Relaxed structures: Cmc21 Ge2ON2(100) on F-43m SiGe(110)

3 cells of Ge2ON2(100) on 4 of SiGe(110), with [010] along [001]; the film is strained by +2.1% and −3.8% in the plane and +0.9% along its normal. The learned potential PET-MAD placed the film on the substrate, for up to three pairs of terminations. DFT then relaxed up to 6 Å on each side of the interface, with the rest of the substrate held and the rest of the film rigid, and the same atoms of each slab alone.

The interface (96 Ge, 8 H, 48 N, 24 O and 48 Si atoms), relaxed in r2SCAN+rVV10:
224
Lattice="0 5.5305 0 -15.6426 0 0 0 0 56" pbc="T T F"
H -15.629 0.519 6.74
H -11.718 0.519 6.74
H -7.807 0.519 6.74
H -3.897 0.519 6.74
H -13.681 3.64 6.71
H -9.77 3.64 6.71
H -5.859 3.64 6.71
H -1.949 3.64 6.71
Si -15.635 1.399 7.947
Si -11.725 1.399 7.947
Si -7.814 1.399 7.947
Si -3.903 1.399 7.947
Ge -13.68 2.748 7.962
Ge -9.769 2.748 7.962
Ge -5.858 2.748 7.962
Ge -1.948 2.748 7.962
Ge -15.635 0.002 9.882
Ge -11.725 0.002 9.882
Ge -7.814 0.002 9.882
Ge -3.903 0.002 9.882
Si -13.681 4.153 9.881
Si -9.771 4.153 9.881
Si -5.86 4.153 9.881
Si -1.95 4.153 9.881
Si -15.64 1.384 11.835
Si -11.729 1.384 11.835
Si -7.819 1.384 11.835
Si -3.908 1.384 11.835
Ge -13.683 2.767 11.837
Ge -9.773 2.767 11.837
Ge -5.862 2.767 11.837
Ge -1.952 2.767 11.837
Ge -11.732 0 13.791
Ge -7.821 0 13.791
Ge -3.911 0 13.791
Ge 0 0 13.791
Si -13.687 4.148 13.791
Si -9.777 4.148 13.791
Si -5.866 4.148 13.791
Si -1.955 4.148 13.791
Si -11.732 1.383 15.746
Si -7.821 1.383 15.746
Si -3.911 1.383 15.746
Si 0 1.383 15.746
Ge -13.687 2.765 15.746
Ge -9.777 2.765 15.746
Ge -5.866 2.765 15.746
Ge -1.955 2.765 15.746
Ge -11.732 0 17.701
Ge -7.821 0 17.701
Ge -3.911 0 17.701
Ge 0 0 17.701
Si -13.687 4.148 17.701
Si -9.777 4.148 17.701
Si -5.866 4.148 17.701
Si -1.955 4.148 17.701
Si -11.732 1.383 19.657
Si -7.821 1.383 19.657
Si -3.911 1.383 19.657
Si 0 1.383 19.657
Ge -13.687 2.765 19.657
Ge -9.777 2.765 19.657
Ge -5.866 2.765 19.657
Ge -1.955 2.765 19.657
Ge -11.732 0 21.612
Ge -7.821 0 21.612
Ge -3.911 0 21.612
Ge 0 0 21.612
Si -13.687 4.148 21.612
Si -9.777 4.148 21.612
Si -5.866 4.148 21.612
Si -1.955 4.148 21.612
Si -11.732 1.383 23.567
Si -7.821 1.383 23.567
Si -3.911 1.383 23.567
Si 0 1.383 23.567
Ge -13.687 2.765 23.567
Ge -9.777 2.765 23.567
Ge -5.866 2.765 23.567
Ge -1.955 2.765 23.567
Ge -15.62 0.007 25.536
Si -5.897 4.13 25.506
Si -13.656 4.176 25.495
Si -1.95 4.187 25.462
Ge -3.94 5.486 25.463
Ge -11.708 0.05 25.609
Ge -7.827 0.024 25.595
Si -9.767 4.132 25.555
Ge -1.991 2.657 27.305
Si -3.914 1.296 27.396
Ge -5.814 2.741 27.437
Si -15.631 1.43 27.476
Ge -13.702 2.842 27.45
Ge -9.72 2.788 27.553
Si -7.749 1.343 27.655
Si -11.744 1.426 27.654
Si -2.162 4.408 28.8
Si -5.498 4.092 29.359
Si -13.942 4.19 29.411
Ge -0.272 0.073 29.456
Si -9.72 4.202 29.511
Ge -3.842 0.262 29.566
Ge -11.842 5.46 29.613
Ge -7.551 5.396 29.652
O -14.417 2.977 30.404
O -5.011 2.997 30.49
O -9.812 2.981 30.591
Ge -1.371 0.856 31.729
Ge -11.815 0.811 31.93
Ge -6.759 0.821 31.901
Ge -4.128 2.588 31.994
N -2.267 2.486 32.113
Ge -14.368 2.62 32.137
Ge -9.265 2.576 32.219
N -4.949 1.005 32.348
N -7.462 2.478 32.337
N -10.022 0.949 32.394
N -15.264 1.09 32.402
N -12.579 2.426 32.39
N -2.236 5.255 32.974
N -15.291 3.837 33.116
N -4.805 3.757 33.231
N -12.662 5.205 33.154
N -7.426 5.23 33.244
Ge -1.461 3.63 33.374
N -10.032 3.745 33.376
Ge -4.026 5.398 33.438
Ge -11.843 3.616 33.545
Ge -6.615 3.61 33.507
Ge -14.461 5.42 33.492
Ge -9.218 5.361 33.57
O -1.823 3.154 35.041
O -14.844 0.428 35.114
O -4.333 0.423 35.081
O -9.635 0.482 35.14
O -7.029 3.037 35.115
O -12.322 3.061 35.134
Ge -11.832 3.619 36.719
Ge -6.617 3.619 36.719
Ge -1.403 3.619 36.719
Ge -14.44 5.393 36.719
Ge -9.225 5.393 36.719
Ge -4.011 5.393 36.719
N -15.246 3.784 37.008
N -10.031 3.784 37.008
N -4.817 3.784 37.008
N -12.638 5.229 37.004
N -7.423 5.229 37.004
N -2.209 5.229 37.004
N -15.244 1.019 37.881
N -10.03 1.019 37.881
N -4.816 1.019 37.881
N -12.637 2.463 37.882
N -7.423 2.463 37.882
N -2.208 2.463 37.882
Ge -11.831 0.853 38.167
Ge -6.617 0.853 38.167
Ge -1.403 0.853 38.167
Ge -14.438 2.627 38.168
Ge -9.224 2.627 38.168
Ge -4.009 2.627 38.168
O -12.188 0.286 39.791
O -6.974 0.286 39.791
O -1.76 0.286 39.791
O -14.795 3.196 39.791
O -9.581 3.196 39.791
O -4.367 3.196 39.791
Ge -11.832 0.854 41.414
Ge -6.617 0.854 41.414
Ge -1.403 0.854 41.414
Ge -14.44 2.627 41.414
Ge -9.225 2.627 41.414
Ge -4.011 2.627 41.414
N -15.246 1.019 41.703
N -10.031 1.019 41.703
N -4.817 1.019 41.703
N -12.638 2.463 41.699
N -7.423 2.463 41.699
N -2.209 2.463 41.699
N -15.244 3.784 42.576
N -10.03 3.784 42.576
N -4.816 3.784 42.576
N -12.637 5.229 42.577
N -7.423 5.229 42.577
N -2.208 5.229 42.577
Ge -11.831 3.618 42.862
Ge -6.617 3.618 42.862
Ge -1.403 3.618 42.862
Ge -14.438 5.393 42.863
Ge -9.224 5.393 42.863
Ge -4.009 5.393 42.863
O -14.844 0.415 44.485
O -9.63 0.415 44.485
O -4.415 0.415 44.485
O -12.193 3.034 44.48
O -6.978 3.034 44.48
O -1.764 3.034 44.48
Ge -11.852 3.657 46.084
Ge -6.638 3.657 46.084
Ge -1.423 3.657 46.084
Ge -14.399 5.387 46.092
Ge -9.185 5.387 46.092
Ge -3.971 5.387 46.092
N -12.596 5.288 46.307
N -7.381 5.288 46.307
N -2.167 5.288 46.307
N -15.263 3.809 46.426
N -10.049 3.809 46.426
N -4.834 3.809 46.426
Ge -14.376 2.497 47.189
N -12.62 2.468 47.249
Ge -9.162 2.497 47.189
N -7.406 2.468 47.249
Ge -3.947 2.497 47.189
N -2.192 2.468 47.249
N -15.26 0.986 47.26
N -10.046 0.986 47.26
N -4.832 0.986 47.26
Ge -11.88 0.77 47.756
Ge -6.666 0.77 47.756
Ge -1.451 0.77 47.756
O -12.248 0.263 49.271
O -7.034 0.263 49.271
O -1.82 0.263 49.271

The strained slab of Cmc21 Ge2ON2(100) alone (48 Ge, 48 N and 24 O atoms), relaxed in r2SCAN+rVV10:
120
Lattice="0 5.5305 0 -15.6426 0 0 0 0 32" pbc="T T F"
O -14.93 3.296 6.604
O -9.59 3.345 6.599
O -4.451 3.319 6.604
Ge -14.489 2.693 8.062
Ge -9.259 2.694 8.064
Ge -4.054 2.693 8.064
Ge -11.768 0.936 8.58
Ge -6.549 0.925 8.572
Ge -1.338 0.928 8.571
N -15.221 0.987 8.567
N -10.008 0.992 8.558
N -4.79 0.987 8.564
N -7.436 2.437 8.574
N -2.225 2.441 8.566
N -12.653 2.451 8.555
N -12.653 5.167 9.384
N -7.437 5.157 9.38
N -2.222 5.16 9.381
N -9.986 3.683 9.544
N -15.196 3.681 9.552
N -4.767 3.679 9.553
Ge -11.79 3.582 9.716
Ge -6.571 3.575 9.72
Ge -1.359 3.577 9.717
Ge -14.459 5.321 9.726
Ge -9.242 5.322 9.719
Ge -4.028 5.32 9.724
O -14.8 0.44 11.326
O -9.585 0.436 11.322
O -4.371 0.439 11.325
O -12.271 3.061 11.328
O -7.057 3.06 11.332
O -1.842 3.06 11.33
Ge -11.828 3.607 12.941
Ge -6.614 3.607 12.941
Ge -1.4 3.607 12.941
Ge -14.436 5.38 12.942
Ge -9.222 5.38 12.942
Ge -4.008 5.38 12.942
N -15.242 3.772 13.23
N -10.028 3.772 13.23
N -4.814 3.772 13.23
N -12.634 5.217 13.227
N -7.42 5.217 13.227
N -2.206 5.217 13.227
N -15.241 1.007 14.104
N -10.027 1.007 14.104
N -4.813 1.007 14.104
N -12.633 2.451 14.105
N -7.419 2.451 14.105
N -2.205 2.451 14.105
Ge -11.828 0.841 14.389
Ge -6.614 0.841 14.389
Ge -1.4 0.841 14.389
Ge -14.435 2.615 14.391
Ge -9.22 2.615 14.391
Ge -4.006 2.615 14.391
O -12.185 0.274 16.013
O -6.971 0.274 16.013
O -1.756 0.274 16.013
O -14.792 3.184 16.014
O -9.578 3.184 16.014
O -4.364 3.184 16.014
Ge -11.828 0.842 17.636
Ge -6.614 0.842 17.636
Ge -1.4 0.842 17.636
Ge -14.436 2.615 17.637
Ge -9.222 2.615 17.637
Ge -4.008 2.615 17.637
N -15.242 1.007 17.925
N -10.028 1.007 17.925
N -4.814 1.007 17.925
N -12.634 2.451 17.922
N -7.42 2.451 17.922
N -2.206 2.451 17.922
N -15.241 3.772 18.799
N -10.027 3.772 18.799
N -4.813 3.772 18.799
N -12.633 5.217 18.799
N -7.419 5.217 18.799
N -2.205 5.217 18.799
Ge -11.828 3.606 19.084
Ge -6.614 3.606 19.084
Ge -1.4 3.606 19.084
Ge -14.435 5.381 19.086
Ge -9.22 5.381 19.086
Ge -4.006 5.381 19.086
O -14.841 0.403 20.707
O -9.626 0.403 20.707
O -4.412 0.403 20.707
O -12.189 3.022 20.702
O -6.975 3.022 20.702
O -1.761 3.022 20.702
Ge -11.849 3.645 22.307
Ge -6.634 3.645 22.307
Ge -1.42 3.645 22.307
Ge -14.396 5.375 22.314
Ge -9.182 5.375 22.314
Ge -3.967 5.375 22.314
N -12.592 5.276 22.529
N -7.378 5.276 22.529
N -2.164 5.276 22.529
N -15.259 3.797 22.648
N -10.045 3.797 22.648
N -4.831 3.797 22.648
Ge -14.373 2.485 23.412
Ge -9.159 2.485 23.412
Ge -3.944 2.485 23.412
N -15.257 0.974 23.482
N -10.043 0.974 23.482
N -4.829 0.974 23.482
N -12.617 2.456 23.471
N -7.403 2.456 23.471
N -2.188 2.456 23.471
Ge -11.877 0.758 23.978
Ge -6.662 0.758 23.978
Ge -1.448 0.758 23.978
O -12.245 0.251 25.493
O -7.031 0.251 25.493
O -1.817 0.251 25.493
